Relaxed crystal structures

AgSe2Cl6 (P-1), relaxed in r2SCAN+rVV10:
{"group": "P-1", "cell": {"a": 4.109, "b": 7.322, "c": 8.426, "alpha": 102.21, "beta": 100.07, "gamma": 88.8}, "sites": [["Ag", "1a", 0, 0, 0], ["Se", "2i", 0.3681, 0.2426, 0.2332], ["Cl", "2i", 0.1132, 0.5033, 0.2169], ["Cl", "2i", 0.2662, 0.204, 0.4665], ["Cl", "2i", 0.3377, 0.1331, 0.8398]]}

AgAlCl5 (C2/m), relaxed in r2SCAN+rVV10:
{"group": "C2/m", "cell": {"a": 25.135, "b": 7.068, "c": 6.277, "beta": 138.1}, "sites": [["Ag", "4i", -0.0611, 0, -0.4085], ["Al", "4i", 0.1919, 0, 0.1763], ["Cl", "4g", 0, 0.2391, 0], ["Cl", "8j", 0.115, 0.232, -0.1684], ["Cl", "4i", 0.3036, 0, 0.3616], ["Cl", "4i", 0.201, 0, 0.5394]]}

AgTaCl8 (P2/c), relaxed in r2SCAN+rVV10:
{"group": "P2/c", "cell": {"a": 5.76, "b": 14.342, "c": 6.159, "beta": 92.06}, "sites": [["Ag", "2e", 0, 0.064, 0.25], ["Ta", "2e", 0, 0.3272, 0.25], ["Cl", "4g", 0.2477, 0.0582, 0.5889], ["Cl", "4g", 0.2306, 0.1939, 0.0956], ["Cl", "4g", 0.2415, 0.3109, 0.5569], ["Cl", "4g", 0.2413, 0.4282, 0.0872]]}

AgGaCl6 (P2/c), relaxed in r2SCAN+rVV10:
{"group": "P2/c", "cell": {"a": 5.562, "b": 12.702, "c": 6.14, "beta": 93.15}, "sites": [["Ag", "2e", 0, 0.0727, 0.25], ["Ga", "2e", 0, 0.3412, 0.25], ["Cl", "4g", 0.2565, 0.066, 0.5929], ["Cl", "4g", 0.2279, 0.2198, 0.0791], ["Cl", "4g", 0.246, 0.4131, 0.4819]]}

AgZrCl7 (P-1), relaxed in r2SCAN+rVV10:
{"group": "P-1", "cell": {"a": 6.457, "b": 7.103, "c": 10.956, "alpha": 87.6, "beta": 94.99, "gamma": 108.34}, "sites": [["Ag", "2i", 0.836, 0.1834, 0.2161], ["Zr", "2i", 0.8447, 0.6757, 0.2214], ["Cl", "2i", 0.5795, 0.1433, 0.4784], ["Cl", "2i", 0.7394, 0.5854, 0.4248], ["Cl", "2i", 0.9853, 0.7553, 0.0221], ["Cl", "2i", 0.0895, 0.0063, 0.3002], ["Cl", "2i", 0.1241, 0.4987, 0.2674], ["Cl", "2i", 0.5657, 0.8565, 0.1705], ["Cl", "2i", 0.5711, 0.36, 0.1428]]}

AgZrCl7 (C2/m), relaxed in r2SCAN+rVV10:
{"group": "C2/m", "cell": {"a": 6.242, "b": 25.365, "c": 5.902, "beta": 87.96}, "sites": [["Ag", "4g", 0, 0.0708, 0], ["Zr", "4g", 0.5, 0.153, 0], ["Cl", "4i", 0.84, 0, 0.2431], ["Cl", "8j", 0.3258, 0.0745, 0.2312], ["Cl", "8j", 0.8172, 0.1398, 0.2441], ["Cl", "8j", 0.3398, 0.2124, 0.257]]}

AgSnCl7 (C2/m), relaxed in r2SCAN+rVV10:
{"group": "C2/m", "cell": {"a": 6.239, "b": 25.181, "c": 6.16, "beta": 71.31}, "sites": [["Ag", "4g", 0, 0.0712, 0], ["Sn", "4g", 0.5, 0.1519, 0], ["Cl", "4i", 0.775, 0, 0.2538], ["Cl", "8j", 0.2635, 0.0753, 0.2302], ["Cl", "8j", 0.7485, 0.1406, 0.2437], ["Cl", "8j", 0.2676, 0.2118, 0.2606]]}
